Relaxed point defects in ScPd (Pm-3m)

Each is one defect in a periodic cell, named by the atoms that it adds and removes. Nearby atoms may have rearranged, and its site needn't be the most stable one. Unless it was free, the lattice is the bulk crystal's, which may come from another functional.

One Sc vacancy (Pd27Sc26), relaxed in r2SCAN:
53
Lattice="9.8827 0 0 0 9.8827 0 0 0 9.8827" pbc="T T T"
Sc 3.128 0 0
Sc 6.754 0 0
Sc 0 3.128 0
Sc 3.302 3.302 0
Sc 6.581 3.302 0
Sc 3.302 6.581 0
Sc 6.581 6.581 0
Sc 0 6.754 0
Pd 4.941 1.582 1.582
Pd 1.582 4.941 1.582
Pd 8.301 4.941 1.582
Pd 4.941 8.301 1.582
Pd 4.941 4.941 1.654
Pd 1.762 1.762 1.762
Pd 8.121 1.762 1.762
Pd 1.762 8.121 1.762
Pd 8.121 8.121 1.762
Sc 0 0 3.128
Sc 3.302 0 3.302
Sc 6.581 0 3.302
Sc 0 3.302 3.302
Sc 3.303 3.303 3.303
Sc 6.58 3.303 3.303
Sc 0 6.581 3.302
Sc 3.303 6.58 3.303
Sc 6.58 6.58 3.303
Pd 1.582 1.582 4.941
Pd 8.301 1.582 4.941
Pd 4.941 1.654 4.941
Pd 1.654 4.941 4.941
Pd 4.941 4.941 4.941
Pd 8.229 4.941 4.941
Pd 4.941 8.229 4.941
Pd 1.582 8.301 4.941
Pd 8.301 8.301 4.941
Sc 3.302 0 6.581
Sc 6.581 0 6.581
Sc 0 3.302 6.581
Sc 3.303 3.303 6.58
Sc 6.58 3.303 6.58
Sc 0 6.581 6.581
Sc 3.303 6.58 6.58
Sc 6.58 6.58 6.58
Sc 0 0 6.754
Pd 1.762 1.762 8.121
Pd 8.121 1.762 8.121
Pd 1.762 8.121 8.121
Pd 8.121 8.121 8.121
Pd 4.941 4.941 8.229
Pd 4.941 1.582 8.301
Pd 1.582 4.941 8.301
Pd 8.301 4.941 8.301
Pd 4.941 8.301 8.301
